Relaxed surfaces of BaAl4O7 (C2/c)

Miller indices refer to the conventional cell with roughly a = 13.2 Å, b = 9.2 Å, c = 5.6 Å, beta = 105.0°. A slab's termination, or an adsorbate's site, needn't be the most stable one. Unless it was free, the lattice is the bulk crystal's, which may come from another functional.

A (100) slab (16 Al, 4 Ba and 28 O atoms), relaxed in r2SCAN with the first 20 atoms held:
48
Lattice="5.6137 0 0 0 9.2475 0 0 0 28.5812" pbc="T T F"
Al 2.727 3.838 12.072
Al 5.534 5.41 12.072
O 2.316 2.236 12.583
O 5.123 7.011 12.583
Al 2.838 0.6 12.707
O 4.275 4.358 12.698
O 1.468 4.889 12.698
Al 0.031 8.647 12.707
O 0.244 0.061 14.291
Ba 0.244 2.795 14.291
Ba 3.05 6.453 14.291
O 3.05 9.187 14.291
Al 3.263 0.6 15.874
O 1.826 4.358 15.883
O 4.633 4.889 15.883
Al 0.456 8.647 15.874
O 3.785 2.236 15.999
O 0.978 7.011 15.999
Al 3.374 3.838 16.51
Al 0.567 5.41 16.51
O 3.217 5.009 8.243
Ba 4.297 7.389 8.363
Al 4.221 4.082 9.418
O 3.106 0.169 9.455
O 4.815 2.513 9.538
Al 1.821 5.295 9.454
O 1.964 6.997 9.528
O 0.16 9.081 9.499
Al 4.546 0.921 10.087
O 0.015 5.143 10.069
Al 1.708 8.632 10.08
O 2.736 4.164 10.415
O 4.458 0.509 11.886
O 1.637 8.799 11.877
O 1.657 0.448 16.705
O 4.449 8.739 16.695
O 0.558 5.083 18.166
Al 1.586 0.615 18.501
O 3.279 4.104 18.513
Al 4.361 8.326 18.495
O 4.093 6.735 19.043
O 3.134 0.166 19.082
O 1.33 2.251 19.053
Al 1.473 3.953 19.127
O 0.188 9.079 19.127
Al 4.687 5.165 19.164
Ba 4.611 1.858 20.218
O 0.077 4.239 20.339

A (100) slab (16 Al, 4 Ba and 28 O atoms), relaxed in r2SCAN with the first 20 atoms held:
48
Lattice="5.6137 0 0 0 9.2475 0 0 0 26.9977" pbc="T T F"
O 4.449 0.473 11.891
O 1.642 8.774 11.891
Al 2.727 3.838 12.072
Al 5.534 5.41 12.072
O 2.316 2.236 12.583
O 5.123 7.011 12.583
Al 2.838 0.6 12.707
O 4.275 4.358 12.698
O 1.468 4.889 12.698
Al 0.031 8.647 12.707
O 0.244 0.061 14.291
Ba 0.244 2.795 14.291
Ba 3.05 6.453 14.291
O 3.05 9.187 14.291
Al 3.263 0.6 15.874
O 1.826 4.358 15.883
O 4.633 4.889 15.883
Al 0.456 8.647 15.874
O 3.785 2.236 15.999
O 0.978 7.011 15.999
O 0.737 4.447 8.165
O 3.544 4.8 8.165
Ba 1.935 2.175 8.53
Ba 4.742 7.073 8.53
Al 4.868 4.121 9.135
Al 2.061 5.127 9.135
O 4.847 2.396 9.429
O 2.04 6.852 9.429
O 3.253 0.048 9.483
O 0.446 9.199 9.483
Al 4.682 0.827 10.138
Al 1.875 8.42 10.138
O 2.476 3.912 10.339
O 5.283 5.336 10.339
Al 3.387 3.797 16.427
Al 0.58 5.45 16.427
O 1.638 0.501 16.618
O 4.445 8.746 16.618
O 3.214 4.186 18.23
O 0.408 5.062 18.23
Al 1.558 0.633 18.49
Al 4.365 8.615 18.49
Al 1.541 3.768 18.551
Al 4.348 5.48 18.551
O 0.958 2.272 18.796
O 3.765 6.975 18.796
O 3.207 0.543 18.904
O 0.401 8.704 18.904

A (31-1) slab (24 Al, 6 Ba and 42 O atoms), relaxed in r2SCAN:
72
Lattice="8.8291 0 0 -2.3208 10.5662 0 0 0 27.4546" pbc="T T F"
O 5.442 4.645 8.496
O 3.594 9.851 8.755
O -0.905 6.987 9.005
Al 6.665 5.71 9.144
Al 7.264 0.012 9.611
O 7.887 1.664 9.686
Al 4.66 3.943 9.822
O 6.511 9.74 9.756
O 5.649 6.983 9.933
Al 7.006 8.112 10.016
Ba 1.738 1.131 10.192
O 7.476 4.61 10.234
Al 2.677 9.348 10.151
O 4.42 2.299 10.256
Ba 0.945 5.974 10.619
O 2.899 7.699 10.658
Al 7.823 3.016 10.766
O 0.982 9.591 10.767
O 3.841 5.031 10.894
Al 4.294 6.747 10.975
O 3.827 10.471 11.116
Al 5.346 1.445 11.486
O 0.559 3.151 11.577
O -1.176 7.996 11.754
O 6.615 2.6 12.029
Al 0.204 9.074 12.281
O 4.943 7.159 12.544
O 4.417 0.873 12.797
Al 6.573 7.382 13.129
O -0.466 10.544 13.145
Al 1.037 3.661 13.19
O 1.447 5.349 13.19
O 1.046 8.147 13.462
Al 7.226 2.311 13.683
O 2.402 2.757 13.7
Ba 3.669 9.295 13.668
O 7.892 0.737 13.754
Al 3.067 1.183 13.772
Ba 4.303 4.764 13.787
O 6.927 5.912 13.992
O -0.391 3.516 14.31
Al 1.4 6.677 14.325
O 6.525 8.71 14.265
Al -1.893 10.398 14.264
O 5.876 2.62 14.657
O 3.03 6.901 14.911
Al -1.061 4.985 15.173
O 3.678 0.894 15.426
O 0.319 6.064 15.701
O 0.905 0.342 15.877
Al 4.947 2.049 15.968
O 4.146 3.588 16.339
Al 3.678 7.312 16.479
O 4.132 9.028 16.56
Al 2.471 0.477 16.689
O 6.99 4.469 16.688
O 5.074 6.361 16.797
Ba 7.028 8.085 16.836
O 5.873 1.195 17.199
O 0.497 9.45 17.221
Ba -0.274 2.363 17.263
Al 5.295 4.711 17.304
Al 0.967 5.947 17.439
O 2.324 7.077 17.522
Al 3.313 10.116 17.632
O 1.461 4.319 17.699
O 2.407 1.83 17.768
Al 3.029 3.482 17.843
Al 1.307 8.35 18.311
O 0.049 7.073 18.45
O 4.379 4.208 18.7
O 2.531 9.414 18.959

A (001) slab (16 Al, 4 Ba and 28 O atoms), relaxed in r2SCAN with the first 20 atoms held:
48
Lattice="8.058 0 0 -2.7517 7.5736 0 0 0 26.2242" pbc="T T F"
O 1.3 2.005 11.468
Al 0.96 5.933 11.513
Al 5.042 1.38 11.563
O 4.122 2.831 11.753
Ba 5.691 5.071 11.753
Al 2.444 3.2 11.943
Al 0.06 0.918 11.993
O 1.557 7.47 12.038
O 6.55 1.634 12.518
O 0.117 5.24 12.888
O -2.178 7.496 13.336
O 2.198 3.528 13.706
Al 0.631 4.244 14.231
O 4.44 5.266 14.186
Al 6.305 1.961 14.281
Ba 3.058 0.091 14.471
O 4.626 2.33 14.471
Al 3.706 3.782 14.661
Al 5.037 6.802 14.712
O -0.609 3.157 14.756
O 6.886 1.385 8.098
O 1.287 3.901 8.497
O 3.907 3.081 8.641
Al 5.572 2.451 8.794
O 3.457 6.021 8.752
Ba 1.64 1.268 8.911
Al 2.882 4.457 9.082
Al 6.564 0.043 9.231
Al -0.088 4.531 9.254
O 6.487 3.771 9.489
O 5.238 1.067 9.881
O -0.117 6.009 10.123
O 5.046 7.562 10.528
O 2.21 4.67 10.939
O 6.539 0.492 15.285
O 0.951 5.173 15.697
O -1.944 6.727 16.101
O 3.51 4.095 16.343
O 2.262 1.391 16.736
Al 0.779 0.631 16.97
Al 2.185 5.119 16.993
Al 5.867 0.705 17.142
Ba -0.949 3.894 17.313
Al 3.177 2.711 17.43
O 2.54 6.715 17.472
O 4.841 2.081 17.583
O 7.461 1.261 17.727
O 1.862 3.777 18.126

A (110) slab (16 Al, 4 Ba and 28 O atoms), relaxed in r2SCAN:
48
Lattice="5.6137 0 0 1.6471 7.8879 0 0 0 29.4568" pbc="T T F"
O 2.879 6.756 7.914
O 6.179 2.906 8.323
Al 4.326 7.438 8.388
Ba 4.057 4.045 8.504
O 5.647 6.416 8.477
Al 1.628 6.674 9.141
O 2.716 1.062 9.217
Al 1.053 1.887 9.576
O 5.532 0.47 9.867
O 2.167 5.402 10.188
Al 3.977 1.089 10.559
O 4.206 2.759 10.903
O 1.41 2.621 11.117
Al 1.623 4.322 11.42
O 5.112 7.874 11.765
O 5.636 4.916 12.018
Al 4.427 3.641 12.385
O 2.821 4.375 12.775
Al 5.54 6.535 12.781
Ba 1.411 1.065 13.277
O 1.468 6.751 13.578
O 4.922 2.755 13.78
O 4.278 6.445 13.998
Al 2.732 5.628 14.062
Al 4.529 2.26 15.395
O 2.983 1.443 15.459
O 2.339 5.133 15.677
O 5.793 1.137 15.879
Ba 5.85 6.823 16.18
Al 1.721 1.353 16.675
O 4.439 3.513 16.682
Al 2.834 4.247 17.072
O 1.624 2.972 17.439
O 2.149 0.014 17.692
Al 5.638 3.566 18.037
O 5.851 5.266 18.34
O 3.054 5.129 18.554
Al 3.284 6.799 18.898
O 5.094 2.486 19.269
O 1.729 7.418 19.59
Al 6.208 6.001 19.881
O 4.544 6.826 20.239
Al 5.633 1.214 20.315
O 1.614 1.472 20.979
Ba 3.204 3.843 20.953
Al 2.935 0.45 21.069
O 1.082 4.982 21.134
O 4.382 1.132 21.542

A (10-1) slab (32 Al, 8 Ba and 56 O atoms), relaxed in r2SCAN:
96
Lattice="9.2475 0 0 0 12.99 0 0 0 26.1407" pbc="T T F"
O 6.959 2.451 8.003
O 8.953 4.8 7.963
O 6.912 8.946 8.003
O 4.918 11.295 7.963
O 4.798 4.37 8.324
O 9.074 10.865 8.324
Al 8.356 3.283 8.389
Al 5.516 9.778 8.389
Al 5.358 2.703 8.599
Al 8.513 9.198 8.599
O 4.54 1.13 8.765
O 0.084 7.625 8.765
Al 8.695 6.015 9.169
Al 5.177 12.51 9.169
Ba 1.957 0.58 9.3
Ba 2.667 7.075 9.3
O 0.033 2.52 9.646
O 4.59 9.015 9.646
Al 5.566 4.996 9.772
O 7.092 5.841 9.84
Al 8.306 11.491 9.772
O 6.779 12.336 9.84
O 5.611 3.281 10.403
O 8.261 9.776 10.403
O 0.602 5.27 10.539
O 4.022 11.765 10.539
O 2.567 2.927 10.621
O 2.057 9.422 10.621
Al 0.937 3.495 10.823
Al 3.687 9.99 10.823
O 4.529 5.948 10.853
O 0.094 12.443 10.853
Al 4.15 2.804 11.318
Al 0.474 9.299 11.318
Ba 7.375 1.363 11.555
Ba 6.496 7.858 11.555
O 4.638 1.206 11.688
O 9.233 7.701 11.688
Al 0.658 6.188 12.092
Al 3.966 12.683 12.092
O 0.294 3.106 12.418
O 4.329 9.601 12.418
Al 3.941 5.633 12.484
Al 0.683 12.128 12.484
O 2.319 6.241 12.572
O 2.305 12.736 12.572
O 4.18 3.886 12.764
O 0.444 10.381 12.764
O 8.803 5.616 13.377
O 5.068 12.111 13.377
O 6.943 3.262 13.569
O 6.928 9.757 13.569
Al 8.564 3.87 13.657
O 4.918 6.396 13.723
Al 5.307 10.365 13.657
O 8.953 12.891 13.723
Al 5.281 3.314 14.048
Al 8.59 9.809 14.048
O 4.609 1.802 14.453
O 0.014 8.297 14.453
Ba 1.873 1.644 14.586
Ba 2.751 8.139 14.586
Al 5.098 0.203 14.822
Al 8.774 6.698 14.822
O 9.153 3.554 15.288
Al 5.561 6.007 15.318
O 4.718 10.049 15.288
Al 8.311 12.502 15.318
O 6.68 0.08 15.519
O 7.191 6.575 15.519
O 5.226 4.232 15.602
O 8.645 10.727 15.602
O 0.987 6.221 15.737
O 3.637 12.716 15.737
O 2.468 3.661 16.301
O 2.156 10.156 16.301
Al 0.942 4.507 16.368
Al 3.682 11.002 16.368
O 9.214 0.487 16.495
O 4.657 6.982 16.495
Ba 7.29 2.427 16.841
Ba 6.581 8.922 16.841
Al 4.071 3.487 16.971
Al 0.553 9.982 16.971
O 4.708 1.878 17.376
O 9.163 8.373 17.376
Al 3.89 0.304 17.541
Al 0.734 6.799 17.541
O 0.174 5.133 17.816
Al 3.732 6.219 17.751
O 4.45 11.628 17.816
Al 0.892 12.714 17.751
O 2.288 0.556 18.138
O 2.336 7.051 18.138
O 4.329 4.703 18.178
O 0.294 11.198 18.178

A (11-1) slab (48 Al, 12 Ba and 84 O atoms), relaxed in r2SCAN with the first 58 atoms held:
144
Lattice="8.8291 0 0 -2.9284 15.8478 0 0 0 30.3101" pbc="T T F"
Ba -0.53 7.904 12.147
Ba -1.995 15.828 12.147
Ba 4.11 3.285 12.642
Ba 2.646 11.209 12.642
O 1.311 2.576 12.926
O -0.154 10.5 12.926
O 4.222 6.889 13.01
O 2.758 14.813 13.01
Al 2.737 7.843 13.37
Al 1.273 15.767 13.37
Al 7.572 4.468 13.466
O 6.867 6.044 13.549
Al 6.107 12.391 13.466
O 5.403 13.968 13.549
O 6.57 3.119 13.844
O 5.106 11.043 13.844
O 1.344 6.978 13.922
O -0.12 14.902 13.922
Al 5.47 6.722 14.31
Al 4.006 14.646 14.31
O 4.716 1.145 14.506
O 3.252 9.069 14.506
Al 1.28 3.093 14.597
O 0.123 4.473 14.636
Al -0.184 11.017 14.597
O -1.341 12.397 14.636
O 7.443 0.425 14.895
Al 6.286 1.806 14.934
O 5.979 8.349 14.895
Al 4.822 9.729 14.934
O 2.85 3.754 15.025
O 1.386 11.677 15.025
Al 0.632 6.101 15.221
Al -0.832 14.025 15.221
O 4.758 5.845 15.609
O 3.294 13.769 15.609
O 0.996 1.78 15.687
O -0.468 9.703 15.687
O -0.765 6.778 15.982
O -2.229 14.702 15.982
Al -0.005 0.431 16.065
Al -1.47 8.355 16.065
Al 3.365 4.979 16.161
Al 1.9 12.903 16.161
O 1.88 5.934 16.521
O 0.416 13.857 16.521
O 6.255 2.323 16.605
O 4.791 10.247 16.605
Ba 3.456 1.613 16.889
Ba 1.992 9.537 16.889
Ba 6.632 4.918 17.384
Ba 5.168 12.842 17.384
O 3.833 4.209 17.668
O 2.369 12.133 17.668
O 8.208 0.598 17.752
O 6.744 8.522 17.752
Al 6.724 1.552 18.112
Al 5.259 9.476 18.112
O 6.798 1.735 8.336
Ba 1.82 2.309 8.268
O 1.726 5.044 8.309
O 0.163 13.314 8.288
O 4.311 3.934 8.648
O 2.74 12.127 8.662
Al 5.314 2.515 8.898
O 4.037 1.331 9.039
Al 0.377 5.791 9.037
O 2.87 9.09 9.03
Al 3.395 10.659 9.01
Al -1.191 14.015 8.956
O 7.701 5.064 9.2
O 6.121 13.349 9.163
Al 3.117 4.92 9.425
Al 1.434 12.973 9.408
O 4.967 10.797 9.836
O -0.859 15.481 9.779
O 0.708 7.238 9.877
Al 7.421 1.51 9.952
Al 3.743 0.092 10.184
O 3.434 6.536 10.153
Al 2.293 7.924 10.157
Al 6.085 9.542 10.246
O 1.927 14.551 10.183
O 0.219 2.127 10.301
O -1.149 10.004 10.384
Al 5.433 12.489 10.444
O 6.216 2.762 10.519
Al 6.894 4.4 10.57
O 2.27 4.004 10.709
O 0.803 12.117 10.827
O 7.334 0.045 10.892
O 5.728 8.074 10.931
O 4.004 12.996 11.238
O 5.529 5.176 11.253
Al 4.768 6.688 11.312
Al 3.33 14.606 11.284
Al 0.831 3.33 11.427
Al -0.582 11.291 11.414
O -2.13 12.22 11.744
O -0.587 4.367 11.81
O 2.307 8.563 11.81
O 3.708 0.651 11.851
Al -0.157 14.116 18.218
Al 1.318 6.07 18.263
O 0.624 7.635 18.303
O -0.847 15.694 18.331
O 0.327 4.736 18.686
O 5.287 0.833 18.78
O 3.842 8.737 18.772
O -1.209 12.863 18.798
Al 0.623 0.459 19.048
Al -0.747 8.393 18.983
O -0.101 10.065 19.044
O 7.282 2.788 19.169
O 5.881 10.725 19.208
Al 3.851 4.841 19.345
Al 2.386 12.783 19.294
O 2.698 6.222 19.416
O 1.214 14.149 19.393
Al -1.319 11.279 19.519
O 1.217 2.091 19.57
O 3.974 13.41 19.558
O 5.429 5.542 19.711
Al -0.035 3.463 19.81
Al 3.012 7.914 20.125
Al 1.863 15.684 20.125
O 7.218 7.803 20.346
Al 2.717 2.073 20.447
O 3.625 3.493 20.448
O 5.949 15.398 20.378
Al 5.724 7.044 20.497
O 2.079 11.61 20.517
Al 0.859 10.368 20.599
O 1.779 8.92 20.846
Al 4.562 14.418 20.895
O 3.419 0.615 20.967
O 4.382 7.769 21.245
O -0.628 11.283 21.157
O 3.188 15.487 21.239
Ba 4.427 10.907 21.391
O -0.37 3.493 21.481
Ba 6.319 2.557 21.551
Ba -1.12 13.864 21.63
O 5.326 13.252 21.965
